Relaxed structures: Cmcm HfSi2(021) on Pm-3m Cu3Au(110)

2 cells of HfSi2(021) on 3 of Cu3Au(110), with [100] along [001]; the film is strained by +2.1% and −2.8% in the plane and −0.1% along its normal. The learned potential PET-MAD placed the film on the substrate, for up to three pairs of terminations. DFT then relaxed up to 6 Å on each side of the interface, with the rest of the substrate held and the rest of the film rigid, and the same atoms of each slab alone.

The interface (15 Au, 45 Cu, 16 Hf and 32 Si atoms), relaxed in r2SCAN+rVV10:
108
Lattice="3.726 0 0 0 15.8079 0 0 0 38.4" pbc="T T F"
Au 0.001 2.634 6.694
Au 0.001 7.903 6.694
Au 0.001 13.173 6.694
Cu 3.724 0 6.77
Cu 3.724 5.269 6.77
Cu 3.724 10.538 6.77
Cu 1.863 1.32 7.956
Cu 1.863 3.95 7.954
Cu 1.863 6.589 7.956
Cu 1.863 9.22 7.954
Cu 1.863 11.858 7.956
Cu 1.863 14.489 7.954
Au 0.002 -0.001 9.328
Cu 3.716 2.634 9.306
Au 0.002 5.269 9.328
Cu 3.716 7.904 9.306
Au 0.002 10.538 9.328
Cu 3.716 13.173 9.306
Cu 1.863 1.324 10.607
Cu 1.863 3.948 10.609
Cu 1.863 6.593 10.607
Cu 1.863 9.217 10.609
Cu 1.863 11.863 10.607
Cu 1.863 14.487 10.609
Cu 0 0 11.922
Au 0 2.635 11.922
Cu 0 5.269 11.922
Au 0 7.904 11.922
Cu 0 10.539 11.922
Au 0 13.173 11.922
Cu 1.863 1.317 13.239
Cu 1.863 3.952 13.239
Cu 1.863 6.587 13.239
Cu 1.863 9.221 13.239
Cu 1.863 11.856 13.239
Cu 1.863 14.491 13.239
Au 0 5.238 14.53
Cu 0 7.905 14.542
Au 0 15.786 14.493
Cu 3.725 2.612 14.586
Au 0 10.555 14.572
Cu 3.725 13.162 14.634
Cu 1.862 6.552 15.808
Cu 1.862 9.212 15.847
Cu 1.862 1.286 15.86
Cu 1.862 3.894 15.871
Cu 1.862 14.435 15.851
Cu 1.862 11.879 15.966
Cu 3.725 0.058 17.008
Cu 3.725 5.2 17.128
Au 3.725 7.851 17.155
Cu 3.725 10.56 17.225
Au 3.725 2.543 17.263
Au 3.724 13.254 17.465
Cu 1.862 15.232 18.199
Cu 1.862 9.142 18.296
Cu 1.862 4.025 18.404
Cu 1.861 6.465 18.36
Cu 1.861 11.652 18.498
Cu 1.86 1.614 19.087
Si 3.723 5.77 19.565
Si 1.858 13.638 19.664
Si 3.723 2.765 19.869
Si 1.858 10.224 20.261
Hf 3.721 15.557 20.548
Hf 1.858 7.646 20.815
Hf 3.721 12.183 21.001
Hf 1.859 4.346 21.077
Si 1.858 1.623 21.559
Si 3.721 9.52 21.66
Si 3.721 6.233 21.993
Si 1.858 14.184 21.958
Si 1.858 11.981 22.916
Si 3.722 4.065 22.955
Si 3.721 0.808 23.161
Si 1.858 8.72 23.332
Hf 3.721 13.973 23.933
Hf 1.858 6.064 23.974
Hf 1.858 2.639 24.205
Hf 3.721 10.568 24.242
Si 1.857 0.004 24.858
Si 3.72 7.911 24.907
Si 3.722 4.647 25.259
Si 1.859 12.551 25.259
Si 3.722 2.471 26.183
Si 1.859 10.375 26.183
Si 1.855 7.129 26.529
Si 3.718 15.033 26.529
Hf 1.859 4.466 27.183
Hf 3.722 12.37 27.183
Hf 1.856 1.045 27.468
Hf 3.719 8.949 27.468
Si 3.724 6.31 28.114
Si 1.861 14.214 28.114
Si 3.72 3.095 28.54
Si 1.857 10.998 28.54
Si 3.722 0.902 29.436
Si 1.859 8.806 29.436
Si 1.857 5.457 29.829
Si 3.72 13.361 29.829
Hf 1.856 2.776 30.471
Hf 3.719 10.68 30.471
Hf 3.722 7.328 30.672
Hf 1.859 15.232 30.672
Si 3.72 4.732 31.315
Si 1.857 12.636 31.315
Si 3.723 1.092 31.765
Si 1.86 8.996 31.765

The strained slab of Cmcm HfSi2(021) alone (16 Hf and 32 Si atoms), relaxed in r2SCAN+rVV10:
48
Lattice="3.726 0 0 0 15.8079 0 0 0 25.6" pbc="T T F"
Si 3.718 5.938 6.775
Si 1.855 13.842 6.775
Si 3.718 2.312 7.123
Si 1.855 10.216 7.123
Hf 1.855 7.617 7.816
Hf 3.718 15.521 7.816
Hf 1.855 4.289 8.063
Hf 3.718 12.193 8.063
Si 1.855 1.615 8.636
Si 3.718 9.519 8.636
Si 3.718 6.152 9.099
Si 1.855 14.056 9.099
Si 3.718 3.947 9.964
Si 1.855 11.851 9.964
Si 3.718 0.772 10.369
Si 1.855 8.676 10.369
Hf 1.855 6.012 11.041
Hf 3.718 13.915 11.041
Hf 1.855 2.602 11.329
Hf 3.718 10.506 11.329
Si 3.717 7.865 11.976
Si 1.854 15.769 11.976
Si 3.719 4.588 12.343
Si 1.856 12.492 12.343
Si 3.719 2.412 13.266
Si 1.856 10.316 13.266
Si 1.851 7.07 13.612
Si 3.714 14.974 13.612
Hf 1.855 4.407 14.266
Hf 3.718 12.311 14.266
Hf 1.853 0.986 14.55
Hf 3.716 8.89 14.55
Si 3.721 6.251 15.197
Si 1.858 14.155 15.197
Si 3.717 3.035 15.623
Si 1.854 10.939 15.623
Si 3.718 0.843 16.519
Si 1.855 8.747 16.519
Si 1.854 5.398 16.912
Si 3.717 13.302 16.912
Hf 1.853 2.717 17.554
Hf 3.716 10.621 17.554
Hf 3.718 7.269 17.755
Hf 1.855 15.173 17.755
Si 3.717 4.673 18.398
Si 1.854 12.577 18.398
Si 3.72 1.033 18.849
Si 1.857 8.937 18.849

The interface (15 Au, 45 Cu, 16 Hf and 32 Si atoms), relaxed in r2SCAN+rVV10:
108
Lattice="3.726 0 0 0 15.8079 0 0 0 38.4" pbc="T T F"
Cu 1.862 1.419 6.647
Cu 1.863 3.848 6.648
Cu 1.862 6.688 6.647
Cu 1.863 9.117 6.648
Cu 1.862 11.957 6.647
Cu 1.863 14.386 6.648
Au 0 -0.001 7.679
Cu 3.725 2.635 7.734
Au 0 5.269 7.679
Cu 3.725 7.904 7.734
Au 0 10.538 7.679
Cu 3.725 13.173 7.734
Cu 1.863 1.297 9.112
Cu 1.863 3.973 9.113
Cu 1.863 6.566 9.112
Cu 1.863 9.242 9.113
Cu 1.863 11.836 9.112
Cu 1.863 14.512 9.113
Cu 3.725 0 10.369
Au 0.001 2.634 10.391
Cu 3.725 5.269 10.369
Au 0.001 7.904 10.391
Cu 3.725 10.539 10.369
Au 0.001 13.173 10.391
Cu 1.863 1.317 11.69
Cu 1.863 3.952 11.69
Cu 1.863 6.587 11.69
Cu 1.863 9.221 11.69
Cu 1.863 11.856 11.69
Cu 1.863 14.491 11.69
Au 0 0 13.007
Cu 0 2.635 13.007
Au 0 5.269 13.007
Cu 0 7.904 13.007
Au 0 10.539 13.007
Cu 0 13.173 13.007
Cu 1.863 1.34 14.28
Cu 1.863 3.959 14.332
Cu 1.863 6.574 14.313
Cu 1.863 9.224 14.314
Cu 1.863 11.868 14.336
Cu 1.863 14.474 14.336
Au 0 2.656 15.649
Cu 0 5.25 15.637
Au 3.725 7.872 15.613
Cu 0 10.517 15.632
Cu 0 15.8 15.575
Au 3.725 13.171 15.709
Cu 1.863 1.359 16.802
Cu 1.862 6.515 16.926
Cu 1.861 9.123 16.912
Cu 1.862 11.799 16.947
Cu 1.864 3.87 17.003
Cu 1.862 14.473 17.052
Au 0 0.293 18.08
Au 0.002 5.184 18.247
Au 3.724 10.338 18.207
Cu 3.721 7.76 18.26
Cu 3.725 12.961 18.36
Cu 3.715 2.71 18.675
Si 1.856 7.088 19.562
Si 3.716 14.703 19.855
Si 1.853 3.615 19.96
Si 3.717 11.479 20.289
Hf 1.854 0.882 20.63
Hf 3.717 8.822 20.821
Hf 3.717 5.474 21.04
Hf 1.853 13.345 21.158
Si 3.717 2.776 21.55
Si 1.854 10.681 21.675
Si 1.854 7.367 21.982
Si 3.717 15.371 22.083
Si 1.854 5.213 22.962
Si 3.717 13.133 23.005
Si 1.853 1.972 23.239
Si 3.716 9.866 23.363
Hf 3.717 7.21 23.993
Hf 1.854 15.137 24.005
Hf 3.717 3.802 24.244
Hf 1.854 11.711 24.29
Si 3.716 1.174 24.913
Si 1.853 9.052 24.938
Si 1.854 5.797 25.305
Si 3.717 13.701 25.305
Si 1.855 3.621 26.229
Si 3.718 11.525 26.229
Si 1.85 0.375 26.575
Si 3.713 8.279 26.575
Hf 3.717 5.616 27.228
Hf 1.854 13.52 27.228
Hf 3.715 2.195 27.513
Hf 1.852 10.099 27.513
Si 1.857 7.46 28.159
Si 3.72 15.364 28.159
Si 1.853 4.244 28.585
Si 3.716 12.148 28.585
Si 1.854 2.052 29.481
Si 3.717 9.956 29.481
Si 3.716 6.607 29.874
Si 1.853 14.511 29.874
Hf 3.715 3.926 30.516
Hf 1.852 11.83 30.516
Hf 3.717 0.574 30.717
Hf 1.854 8.478 30.717
Si 1.853 5.882 31.36
Si 3.716 13.786 31.36
Si 1.856 2.242 31.811
Si 3.719 10.146 31.811
